Relaxed structures from a DFT study of an O vacancy holding one H in amorphous In-Ga-Zn oxide (In:Ga:Zn = 3:1:2)

They can include metastable forms and reference structures, such as a clean host or a free molecule. Learned potentials proposed many of the starting structures, and made any amorphous part.

A periodic cell (Ga12HIn36O95Zn24, charge +1), relaxed in r2SCAN:
168
Lattice="13.0138 0 0 0 13.0138 0 0 0 13.0138" pbc="T T T"
O 12.205 2.737 0.029
O 2.174 0.765 0.13
O 3.448 3.174 0.246
Zn 7.295 7.441 0.229
In 8.674 4.3 0.288
O 10.711 0.119 0.361
In 5.422 4.251 0.374
O 7.586 12.954 0.366
O 2.007 8.105 0.616
O 4.908 9.554 0.575
O 4.668 12.886 0.563
Zn 10.393 9.139 0.708
In 1.305 10.034 0.843
Zn 12.025 11.924 1.131
Ga 9.216 12.594 1.228
O 7.08 3.13 1.259
In 1.173 6.341 1.283
O 9.565 10.765 1.345
O 12.499 5.071 1.382
Zn 10.872 6.117 1.476
Zn 2.851 12.883 1.69
Ga 12.326 3.243 1.788
O 4.616 7.084 1.807
Zn 6.189 12.788 1.841
O 7.275 8.225 1.965
In 2.776 3.151 2.216
O 9.147 5.36 2.17
Zn 8.079 10.062 2.231
O 12.592 10.222 2.155
O 2.607 11.054 2.2
O 10.527 7.853 2.26
O 4.813 4.217 2.481
O 0.813 2.709 2.62
O 2.413 5.195 2.608
In 5.271 8.989 2.567
O 6.474 11.058 2.635
O 10.818 2.853 2.748
O 12.479 12.976 2.717
O 9.146 0.239 2.973
O 3.142 1.244 3.057
O 0.455 7.114 3.088
Ga 4.284 5.911 3.163
In 6.306 3.074 3.333
In 8.71 7.412 3.26
O 6.182 0.926 3.419
In 12.158 8.624 3.475
Zn 0.923 1.093 3.647
In 10.962 0.984 3.73
In 9.711 4.226 3.888
H 2.697 7.577 3.852
Zn 12.772 11.459 3.999
O 8.306 9.374 4.14
In 2.732 10.79 4.259
O 8.036 3.087 4.375
In 1.082 5.695 4.424
O 3.106 6.889 4.4
O 5.653 6.303 4.508
O 0.765 9.746 4.582
O 1.449 12.459 4.61
In 4.423 0.759 4.714
In 7.994 0.824 4.698
In 6.484 10.619 4.714
O 8.877 6.05 4.816
O 11.547 4.902 4.954
O 12.542 1.514 5.136
O 4.874 2.83 5.061
O 10.89 8.396 5.101
O 4.559 11.688 5.105
O 11.15 11.752 5.122
O 1.394 3.935 5.358
In 9.705 10.279 5.433
O 9.799 1.508 5.643
O 7.976 11.781 5.581
Zn 7.132 5.794 5.681
In 4.72 7.815 5.68
O 3.192 9.304 5.807
Zn 3.052 3.19 5.862
O 0.889 7.045 6.032
In 10.541 6.489 6.088
Ga 1.377 8.837 6.051
O 2.955 1.248 6.212
In 12.544 3.387 6.158
Ga 1.577 0.06 6.39
O 6.716 0.993 6.394
O 6.071 9.384 6.428
In 11.178 0.245 6.711
O 6.612 4.494 7.009
In 5.721 2.656 7.056
O 2.251 11.489 7.063
Zn 9.604 2.743 7.227
O 9.214 9.416 7.246
In 4.211 10.841 7.207
O 9.894 4.737 7.308
O 7.672 6.884 7.299
O 3.664 4.204 7.394
Ga 7.522 8.681 7.492
O 0.058 12.866 7.462
O 4.488 7.183 7.634
O 11.549 2.228 7.725
O 0.69 8.977 7.739
In 7.516 12.511 7.652
O 12.995 4.922 7.774
Ga 0.278 6.959 7.788
Zn 5.077 5.429 7.931
O 11.441 7.176 7.881
O 9.563 12.456 7.855
In 0.552 11.009 8.326
O 5.644 11.883 8.296
Zn 10.73 8.993 8.381
O 1.332 2.406 8.536
In 1.958 4.465 8.553
In 8.035 5.084 8.555
O 8.328 2.884 8.687
O 4.927 1.952 8.833
Zn 3.179 7.815 8.857
In 11.186 5.026 9.021
O 1.69 6.576 9.036
O 3.682 9.747 8.951
Ga 12.679 2.002 9.247
O 7.168 9.345 9.167
O 11.665 10.713 9.256
Zn 2.979 1.864 9.354
O 6.086 4.994 9.642
Zn 10.098 11.97 9.661
Zn 5.263 0.151 9.757
O 9.402 5.713 9.977
O 1.677 11.428 9.959
O 7.25 0.474 10.054
O 10.127 0.857 10.202
Ga 8.562 1.823 10.157
Zn 5.173 3.346 10.201
O 3.151 3.764 10.203
O 10.323 8.679 10.222
In 5.39 9.459 10.195
O 11.871 3.385 10.263
O 12.184 6.128 10.604
Ga 2.457 9.883 10.63
O 12.894 0.815 10.659
O 0.905 8.883 10.716
O 3.538 0.631 10.778
Zn 0.892 7.011 10.922
O 3.636 8.348 10.938
In 8.392 9.191 10.87
Zn 6.061 6.192 11.097
O 8.992 11.142 11.053
In 12.088 9.801 11.155
O 5.635 11.263 11.294
In 10.395 6.97 11.426
O 6.453 8.053 11.479
Zn 7.445 12.147 11.496
In 1.43 12.698 11.546
In 11.188 1.42 11.844
O 8.743 2.588 11.915
Zn 2.843 4.553 11.884
O 5.519 2.441 11.965
In 12.356 4.532 12.025
O 4.394 5.745 12.23
O 1.261 5.568 12.273
O 2.764 10.825 12.288
Ga 3.866 1.42 12.464
O 8.992 8.129 12.597
O 11.768 8.36 12.634
O 0.021 11.244 12.559
O 10.425 5.286 12.714
Zn 7.182 1.762 12.805
O 7.065 5.529 12.756
Ga 4.53 11.164 12.797
In 3.971 7.745 12.917

A periodic cell (Ga12HIn36O95Zn24, charge +1), relaxed in HSE06:
168
Lattice="13.0138 0 0 0 13.0138 0 0 0 13.0138" pbc="T T T"
O 12.179 2.754 0.004
O 2.179 0.744 0.096
Zn 7.307 7.436 0.212
O 3.405 3.172 0.275
In 8.661 4.296 0.3
O 10.728 0.106 0.363
In 5.408 4.245 0.389
O 7.606 12.981 0.415
O 4.871 9.528 0.594
O 4.667 12.878 0.551
O 1.991 8.088 0.655
Zn 10.386 9.128 0.701
In 1.316 10.028 0.857
Zn 12.025 11.898 1.149
O 7.053 3.108 1.234
Ga 9.231 12.603 1.237
In 1.168 6.313 1.301
O 9.57 10.77 1.341
O 12.498 5.061 1.36
Zn 10.867 6.101 1.464
Zn 2.873 12.884 1.667
Ga 12.331 3.24 1.765
O 4.623 7.073 1.808
Zn 6.2 12.791 1.83
O 7.294 8.204 1.957
In 2.764 3.152 2.233
O 9.154 5.336 2.167
O 10.535 7.841 2.249
Zn 8.084 10.052 2.221
O 12.601 10.181 2.156
O 2.603 11.058 2.211
O 4.817 4.21 2.503
O 0.811 2.67 2.577
O 2.431 5.192 2.627
In 5.294 8.957 2.558
O 6.482 11.05 2.611
O 10.834 2.857 2.74
O 12.477 12.944 2.744
O 9.195 0.244 2.979
O 3.134 1.242 3.055
O 0.427 7.048 3.109
Ga 4.309 5.913 3.17
In 8.73 7.4 3.247
In 6.306 3.035 3.295
O 6.174 0.912 3.425
In 12.173 8.588 3.469
In 10.991 1.011 3.72
Zn 0.929 1.072 3.652
H 2.721 7.625 3.794
In 9.696 4.204 3.878
Zn 12.775 11.435 4.024
O 8.312 9.339 4.121
O 8.028 3.064 4.336
In 2.756 10.788 4.257
O 3.115 6.949 4.362
In 1.191 5.723 4.459
O 5.621 6.319 4.544
O 0.787 9.717 4.56
O 1.463 12.424 4.628
In 4.404 0.765 4.705
In 8.022 0.828 4.651
In 6.457 10.585 4.667
O 8.862 6.04 4.793
O 11.461 4.834 4.992
O 12.553 1.507 5.129
O 4.902 2.799 5.096
O 10.886 8.342 5.074
O 4.567 11.705 5.123
O 11.159 11.68 5.162
O 1.391 3.924 5.327
In 9.72 10.212 5.39
O 7.984 11.74 5.477
O 9.818 1.492 5.628
Zn 7.127 5.813 5.68
In 4.711 7.852 5.686
O 3.194 9.341 5.826
Zn 3.06 3.184 5.922
In 12.55 3.379 6.14
In 10.512 6.442 6.084
O 0.943 7.055 6.052
Ga 1.385 8.855 6.054
O 2.935 1.244 6.19
Ga 1.586 0.038 6.396
O 6.822 0.98 6.377
O 6.077 9.415 6.433
In 11.178 0.222 6.686
In 5.846 2.628 7.03
O 6.612 4.506 7.012
O 2.295 11.526 7.143
O 9.191 9.466 7.239
In 4.241 10.877 7.248
Zn 9.621 2.715 7.264
O 9.871 4.724 7.339
O 7.708 6.893 7.283
O 3.577 4.299 7.387
O 0.047 12.825 7.425
Ga 7.519 8.679 7.489
In 7.556 12.369 7.467
O 4.504 7.204 7.627
O 11.564 2.208 7.71
O 0.646 9.013 7.711
O 12.979 4.934 7.761
Ga 0.267 6.971 7.776
O 11.432 7.178 7.84
Zn 5.053 5.423 7.913
O 9.546 12.491 7.858
In 0.554 11.018 8.345
O 5.722 11.949 8.295
Zn 10.716 8.993 8.363
O 1.323 2.424 8.546
In 1.917 4.489 8.574
In 8.029 5.09 8.558
O 8.303 2.865 8.7
O 4.946 2.014 8.775
Zn 3.197 7.813 8.863
In 11.18 5.045 9.015
O 1.669 6.604 9.029
O 3.717 9.762 8.977
O 7.145 9.309 9.166
Zn 2.99 1.897 9.342
Ga 12.673 2.025 9.254
O 11.67 10.73 9.283
O 6.085 5.022 9.628
Zn 5.341 0.258 9.747
Zn 10.09 11.984 9.662
O 9.399 5.728 9.961
O 1.664 11.425 9.984
O 10.093 0.865 10.227
Ga 8.559 1.871 10.209
Zn 5.151 3.382 10.184
O 11.873 3.415 10.241
O 3.125 3.795 10.199
O 10.313 8.68 10.199
In 5.395 9.428 10.235
O 7.125 0.72 10.524
O 12.169 6.136 10.597
Ga 2.464 9.885 10.643
O 3.572 0.67 10.749
O 12.872 0.828 10.662
O 0.914 8.886 10.713
In 8.391 9.187 10.841
Zn 0.881 7.011 10.92
O 3.63 8.336 10.947
O 8.932 11.142 10.996
Zn 6.048 6.173 11.123
In 12.105 9.797 11.145
O 5.654 11.196 11.339
In 10.385 6.981 11.41
O 6.462 8.037 11.474
In 1.394 12.694 11.548
Zn 7.427 12.118 11.581
In 11.17 1.415 11.857
Zn 2.829 4.544 11.906
O 5.455 2.537 11.977
O 8.809 2.637 11.957
In 12.326 4.548 12.016
O 1.239 5.567 12.28
O 4.38 5.743 12.259
O 2.764 10.806 12.3
Ga 3.849 1.44 12.443
O 8.99 8.146 12.567
O 11.751 8.375 12.599
O 0.032 11.229 12.572
Zn 7.157 1.754 12.671
O 10.405 5.31 12.703
O 7.054 5.518 12.775
Ga 4.524 11.145 12.809
In 3.94 7.734 12.933

A periodic cell (Ga12HIn36O95Zn24, charge +1), relaxed in r2SCAN:
168
Lattice="13.0138 0 0 0 13.0138 0 0 0 13.0138" pbc="T T T"
O 12.216 2.763 0.021
O 2.165 0.779 0.112
Zn 7.287 7.47 0.192
O 10.702 0.133 0.34
O 3.46 3.199 0.284
In 8.657 4.299 0.288
In 5.415 4.277 0.394
O 7.586 12.957 0.352
O 1.976 8.123 0.545
O 4.89 9.588 0.522
O 4.663 12.904 0.565
Zn 10.395 9.117 0.743
In 1.288 10.049 0.813
Zn 11.989 11.902 1.097
Ga 9.214 12.608 1.219
O 7.064 3.124 1.26
In 1.149 6.381 1.304
O 12.469 5.107 1.37
O 9.609 10.789 1.357
Zn 10.815 6.113 1.509
Zn 2.834 12.918 1.687
Ga 12.332 3.28 1.783
O 4.655 7.136 1.787
Zn 6.194 12.79 1.83
O 7.268 8.291 1.905
O 12.553 10.19 2.085
O 9.084 5.334 2.186
O 2.589 11.072 2.162
In 2.797 3.214 2.267
O 10.429 7.833 2.309
Zn 8.142 10.061 2.259
O 4.857 4.273 2.522
O 2.462 5.266 2.548
In 5.277 9.058 2.517
O 0.828 2.723 2.583
O 6.524 11.073 2.624
O 10.811 2.858 2.709
O 12.459 12.976 2.678
O 9.134 0.263 2.959
O 3.17 1.277 3.05
O 0.492 7.122 3.135
Ga 4.432 5.995 3.188
In 6.314 3.06 3.337
In 8.51 7.319 3.262
O 6.192 0.911 3.426
In 12.126 8.592 3.427
Zn 0.903 1.113 3.603
In 10.955 0.999 3.707
In 9.714 4.202 3.9
Zn 12.719 11.483 3.957
O 8.302 9.333 4.158
In 2.687 10.784 4.218
O 6.099 6.48 4.32
O 8.021 3.099 4.413
In 1.46 5.806 4.442
O 0.663 9.825 4.542
O 1.457 12.486 4.531
O 3.455 6.605 4.641
In 4.435 0.734 4.699
In 8.007 0.805 4.709
In 6.495 10.584 4.698
O 8.976 6.061 4.839
H 3.032 8.148 4.826
O 11.49 4.813 4.973
O 12.549 1.515 5.104
O 4.879 2.799 5.083
O 4.541 11.626 5.096
O 11.118 11.783 5.095
O 11.008 8.453 5.173
O 1.458 3.943 5.305
O 3.035 8.964 5.426
In 9.723 10.259 5.427
O 9.811 1.516 5.636
O 7.974 11.751 5.591
Zn 7.276 5.687 5.693
In 5.002 7.606 5.782
Zn 3.057 3.132 5.903
In 10.666 6.486 6.04
O 0.812 7.05 6.003
Ga 1.169 8.869 5.992
In 12.611 3.402 6.104
O 3.006 1.153 6.26
Ga 1.634 12.962 6.327
O 6.735 0.967 6.398
O 6.024 9.396 6.46
In 11.229 0.261 6.683
O 2.27 11.241 6.819
O 6.61 4.482 7.015
In 5.75 2.627 7.064
Zn 9.654 2.771 7.217
O 9.227 9.396 7.244
In 4.296 10.902 7.213
O 9.886 4.768 7.327
O 7.545 6.899 7.322
O 3.668 4.166 7.427
O 0.13 12.788 7.39
Ga 7.536 8.698 7.519
O 11.602 2.22 7.696
O 4.549 7.153 7.727
O 0.684 8.959 7.734
In 7.57 12.52 7.671
O 0.011 4.916 7.772
Ga 0.306 6.924 7.794
O 9.618 12.461 7.842
O 11.468 7.158 7.889
Zn 5.074 5.37 7.996
In 0.567 10.97 8.32
O 5.681 11.929 8.313
Zn 10.753 8.978 8.369
O 1.357 2.409 8.54
In 1.972 4.462 8.59
In 8.042 5.087 8.567
O 8.352 2.885 8.671
O 4.95 1.951 8.848
Zn 3.189 7.821 8.861
O 3.726 9.744 8.882
In 11.19 5.058 9.017
O 1.706 6.582 9.05
Ga 12.694 2.04 9.245
O 7.195 9.439 9.161
O 11.685 10.717 9.249
Zn 3.001 1.866 9.353
O 6.114 4.964 9.67
Zn 10.138 11.998 9.657
Zn 5.293 0.166 9.798
O 1.779 11.476 9.864
O 7.289 0.479 10.04
O 9.4 5.737 9.984
O 10.156 0.886 10.197
Ga 8.585 1.844 10.153
Zn 5.18 3.334 10.227
O 3.16 3.763 10.239
O 10.336 8.684 10.212
In 5.405 9.482 10.182
O 11.885 3.415 10.254
O 12.913 0.823 10.633
O 12.184 6.155 10.608
Ga 2.463 9.91 10.605
O 0.901 8.926 10.67
O 3.55 0.644 10.789
Zn 0.889 7.051 10.946
O 3.639 8.395 10.917
In 8.414 9.221 10.86
Zn 6.058 6.195 11.098
O 9.035 11.165 11.054
In 12.065 9.803 11.159
O 5.638 11.305 11.267
In 10.388 6.98 11.436
O 6.471 8.063 11.429
Zn 7.476 12.157 11.488
In 1.455 12.706 11.507
In 11.225 1.429 11.841
O 8.722 2.606 11.908
Zn 2.831 4.566 11.915
O 5.51 2.445 11.98
In 12.349 4.566 12.035
O 4.389 5.77 12.225
O 1.255 5.595 12.28
O 2.751 10.867 12.25
Ga 3.856 1.447 12.48
O 0.018 11.263 12.511
O 8.994 8.158 12.587
O 11.769 8.357 12.64
O 10.399 5.3 12.725
Zn 7.173 1.766 12.801
O 7.055 5.546 12.765
Ga 4.519 11.205 12.764
In 3.951 7.762 12.908

A periodic cell (Ga12HIn36O95Zn24, charge +1), relaxed in HSE06:
168
Lattice="13.0138 0 0 0 13.0138 0 0 0 13.0138" pbc="T T T"
O 2.174 0.758 0.082
Zn 7.312 7.455 0.183
O 10.729 0.117 0.349
O 3.415 3.194 0.303
In 8.652 4.301 0.303
In 5.401 4.27 0.411
O 7.613 12.992 0.411
O 1.965 8.107 0.569
O 4.85 9.554 0.568
O 4.664 12.895 0.557
Zn 10.401 9.123 0.721
In 1.303 10.04 0.821
Zn 12.008 11.884 1.116
O 7.042 3.113 1.239
Ga 9.235 12.615 1.232
In 1.155 6.355 1.313
O 9.598 10.788 1.344
O 12.478 5.096 1.351
Zn 10.83 6.106 1.481
Zn 2.858 12.915 1.665
Ga 12.338 3.275 1.759
O 4.644 7.101 1.796
Zn 6.208 12.799 1.823
O 7.293 8.248 1.909
O 12.561 10.15 2.063
O 9.112 5.327 2.18
Zn 8.123 10.055 2.233
O 2.574 11.077 2.179
In 2.774 3.201 2.268
O 10.464 7.831 2.278
O 4.841 4.255 2.54
In 5.303 8.984 2.532
O 0.817 2.682 2.554
O 2.443 5.239 2.56
O 6.522 11.07 2.599
O 10.829 2.869 2.708
O 12.453 12.947 2.716
O 9.186 0.265 2.97
O 3.155 1.27 3.054
O 0.467 7.076 3.136
Ga 4.42 5.977 3.209
In 8.594 7.335 3.243
In 6.313 3.04 3.3
O 6.181 0.911 3.429
In 12.147 8.575 3.413
Zn 0.908 1.095 3.62
In 10.979 1.033 3.704
In 9.707 4.193 3.886
Zn 12.714 11.483 4.009
O 8.312 9.309 4.13
In 2.701 10.796 4.221
O 8.025 3.077 4.356
O 6.022 6.457 4.37
In 1.459 5.798 4.453
O 0.655 9.817 4.53
O 3.408 6.648 4.61
In 6.456 10.544 4.646
O 1.468 12.465 4.565
In 4.42 0.743 4.692
In 8.029 0.822 4.654
O 8.968 6.052 4.814
H 2.998 8.164 4.794
O 11.455 4.774 4.995
O 12.548 1.511 5.107
O 4.901 2.777 5.109
O 10.983 8.397 5.125
O 4.542 11.646 5.117
O 11.12 11.718 5.152
O 1.451 3.932 5.296
O 3.01 8.979 5.394
In 9.73 10.199 5.384
O 7.969 11.714 5.479
O 9.823 1.498 5.627
Zn 7.264 5.73 5.696
In 4.951 7.655 5.754
Zn 3.067 3.137 5.941
In 10.646 6.446 6.036
O 0.816 7.055 6.002
Ga 1.155 8.868 5.979
In 12.613 3.392 6.105
O 3.004 1.156 6.254
O 6.825 0.966 6.374
Ga 1.66 12.946 6.352
O 6.021 9.423 6.467
In 11.234 0.244 6.669
O 2.326 11.263 6.885
In 5.846 2.61 7.036
O 6.626 4.485 7.014
O 9.194 9.451 7.235
Zn 9.665 2.738 7.254
O 9.882 4.746 7.341
O 7.601 6.901 7.316
In 4.346 10.947 7.27
O 3.611 4.24 7.419
O 0.13 12.756 7.369
Ga 7.522 8.691 7.515
In 7.614 12.386 7.466
O 11.615 2.197 7.692
O 4.556 7.169 7.693
O 0.641 8.99 7.703
O -0.001 4.926 7.765
Ga 0.292 6.932 7.78
O 9.6 12.5 7.849
O 11.455 7.161 7.852
Zn 5.07 5.373 7.964
Zn 10.726 8.975 8.348
In 0.571 10.974 8.337
O 5.779 12.001 8.32
O 1.352 2.429 8.55
In 1.947 4.486 8.596
In 8.045 5.086 8.567
O 8.343 2.869 8.699
O 4.972 2.01 8.799
Zn 3.217 7.822 8.863
O 3.77 9.765 8.917
In 11.187 5.066 9.011
O 1.696 6.608 9.026
O 7.166 9.383 9.166
Zn 3.017 1.903 9.344
Ga 12.698 2.056 9.255
O 11.691 10.738 9.272
O 6.115 4.997 9.651
Zn 10.126 12.008 9.66
Zn 5.373 0.278 9.797
O 1.77 11.47 9.886
O 9.405 5.746 9.963
O 10.121 0.885 10.232
Ga 8.589 1.893 10.219
Zn 5.164 3.375 10.212
O 11.889 3.438 10.235
O 3.14 3.797 10.228
O 10.326 8.69 10.188
In 5.412 9.448 10.236
O 7.153 0.745 10.55
O 12.9 0.835 10.642
O 12.176 6.161 10.593
Ga 2.477 9.909 10.62
O 0.915 8.927 10.655
O 3.583 0.68 10.763
In 8.413 9.215 10.836
Zn 0.884 7.048 10.932
O 3.635 8.377 10.928
O 8.967 11.166 10.996
Zn 6.051 6.175 11.123
In 12.091 9.803 11.14
O 5.662 11.229 11.327
In 10.386 6.992 11.412
O 6.476 8.044 11.443
In 1.433 12.7 11.507
Zn 7.456 12.13 11.586
In 11.211 1.422 11.857
Zn 2.822 4.558 11.931
O 5.451 2.546 11.995
O 8.81 2.659 11.962
In 12.326 4.579 12.021
O 1.238 5.593 12.277
O 4.38 5.764 12.251
O 2.759 10.848 12.262
Ga 3.846 1.464 12.46
O 0.038 11.25 12.516
O 8.998 8.171 12.556
O 11.757 8.374 12.593
Zn 7.158 1.764 12.667
O 10.391 5.326 12.708
O 7.049 5.532 12.782
Ga 4.52 11.177 12.794
In 3.931 7.746 12.927
O 12.196 2.779 13.011

A periodic cell (Ga12HIn36O95Zn24, charge +1), relaxed in r2SCAN:
168
Lattice="13.0138 0 0 0 13.0138 0 0 0 13.0138" pbc="T T T"
O 2.171 0.785 0.149
O 12.231 2.719 0.057
Zn 7.335 7.428 0.249
O 3.418 3.189 0.303
In 8.701 4.277 0.294
O 10.714 0.023 0.395
In 5.431 4.215 0.378
O 4.672 12.91 0.536
O 7.571 12.927 0.48
O 2.083 8.145 0.586
Zn 10.259 9.149 0.624
O 4.918 9.672 0.574
In 1.335 10.04 0.866
O 7.026 3.057 1.242
Zn 12.118 11.958 1.171
In 1.165 6.416 1.257
O 9.31 10.663 1.331
Ga 9.211 12.516 1.286
O 12.544 5.057 1.351
Zn 10.889 6.071 1.44
Zn 2.9 12.893 1.679
Ga 12.395 3.244 1.816
O 4.567 7.332 1.926
Zn 6.144 12.771 1.869
O 9.261 5.203 2.11
O 10.59 7.853 2.125
O 7.39 8.025 2.059
O 12.6 10.244 2.136
Zn 7.775 9.937 2.167
O 2.667 11.049 2.234
In 2.799 3.218 2.269
O 4.84 4.355 2.506
O 2.433 5.302 2.555
In 4.648 9.359 2.587
O 0.867 2.715 2.676
O 6.23 10.993 2.734
O 10.917 2.789 2.79
O 12.632 12.961 2.776
O 9.219 0.196 3.011
O 3.153 1.239 3.058
Ga 4.191 6.029 3.127
O 0.429 7.131 3.081
In 6.298 3.088 3.279
O 6.163 0.916 3.426
In 8.954 7.596 3.395
In 12.136 8.639 3.414
In 11.053 0.937 3.742
Zn 1.078 1.071 3.701
H 6.399 7.173 3.652
In 9.731 4.162 3.864
Zn 12.829 11.467 4.081
O 8.225 9.487 4.164
O 8.021 3.073 4.336
In 2.762 10.727 4.341
O 5.939 6.687 4.368
In 1.375 5.974 4.468
In 8.014 0.896 4.645
O 0.7 9.727 4.553
O 8.852 5.996 4.698
O 3.392 6.556 4.716
In 4.435 0.823 4.752
In 6.465 10.673 4.805
O 1.527 12.358 4.827
O 10.669 8.321 4.916
O 4.911 2.938 5.008
O 11.381 4.834 5.07
O 11.143 11.796 5.109
O 12.668 1.489 5.164
O 4.565 11.747 5.302
O 1.383 4.155 5.355
In 9.691 10.329 5.406
O 9.828 1.545 5.613
O 7.998 11.858 5.556
Zn 3.104 3.467 5.696
Zn 7.188 5.87 5.676
In 4.491 7.97 5.787
O 2.818 1.543 5.928
In 12.562 3.396 6.07
In 10.306 6.409 6.186
O 0.949 7.201 6.164
Ga 1.072 9.028 6.2
O 2.929 9.541 6.201
O 6.646 1.064 6.316
Ga 1.561 0.327 6.443
O 6.145 9.292 6.382
In 11.138 0.275 6.707
In 5.682 2.744 7.049
O 6.589 4.615 6.984
O 8.095 6.892 7.18
Zn 9.593 2.675 7.288
O 9.308 9.522 7.29
O 3.747 4.146 7.415
O 9.837 4.634 7.402
Ga 7.642 8.654 7.427
In 4.125 11.111 7.41
O 0.019 12.921 7.398
O 12.965 9.543 7.53
In 7.51 12.584 7.517
O 11.553 2.223 7.731
Ga 0.29 6.552 7.736
O 4.597 7.259 7.726
O 2.628 12.501 7.745
O 0.047 4.691 7.828
O 11.514 7.01 7.802
O 9.508 12.626 7.896
Zn 5.037 5.464 7.991
Zn 11.062 8.98 8.19
O 5.813 11.878 8.412
O 1.387 2.193 8.524
In 0.413 11.297 8.525
In 2.041 4.213 8.629
In 8.009 5.036 8.586
O 8.216 2.808 8.693
O 4.904 1.84 8.761
Zn 2.993 1.13 8.93
Zn 3.214 7.758 8.931
O 1.712 6.505 8.965
O 3.712 9.789 9.002
In 11.159 4.907 9.058
Ga 12.695 1.957 9.248
O 7.15 8.977 9.185
O 6.057 4.933 9.648
O 11.645 11.036 9.551
Zn 10.072 12.133 9.704
Zn 5.383 0.155 9.897
O 9.383 5.67 9.988
O 10.506 8.658 10.027
O 1.693 11.415 10.031
Zn 5.006 3.242 10.145
O 10.113 0.979 10.239
In 5.41 9.356 10.239
Ga 8.532 1.899 10.253
O 11.94 3.344 10.288
O 3.137 3.809 10.305
O 12.197 6.084 10.536
O 7.157 0.684 10.594
O 0.865 8.873 10.568
In 8.606 9.248 10.612
Ga 2.444 9.846 10.643
O 12.871 0.753 10.659
O 3.563 0.566 10.79
Zn 0.896 6.996 10.832
O 3.54 8.277 10.903
O 8.952 11.194 10.989
Zn 6.025 6.086 11.14
In 12.117 9.847 11.18
In 10.43 6.982 11.345
O 5.662 11.217 11.256
In 1.441 12.71 11.589
O 6.117 7.934 11.698
Zn 7.439 12.073 11.666
In 11.203 1.393 11.904
O 5.445 2.492 11.958
O 8.793 2.608 12.005
In 12.374 4.533 12.045
Zn 2.819 4.601 11.965
O 1.231 5.632 12.257
O 2.767 10.808 12.283
Ga 3.821 1.479 12.43
O 4.375 5.728 12.353
O 8.918 8.168 12.368
O 11.695 8.409 12.592
O 0.082 11.264 12.602
Zn 7.13 1.706 12.708
O 10.452 5.324 12.652
Ga 4.519 11.23 12.719
O 7.088 5.496 12.766
In 4.122 7.776 12.89
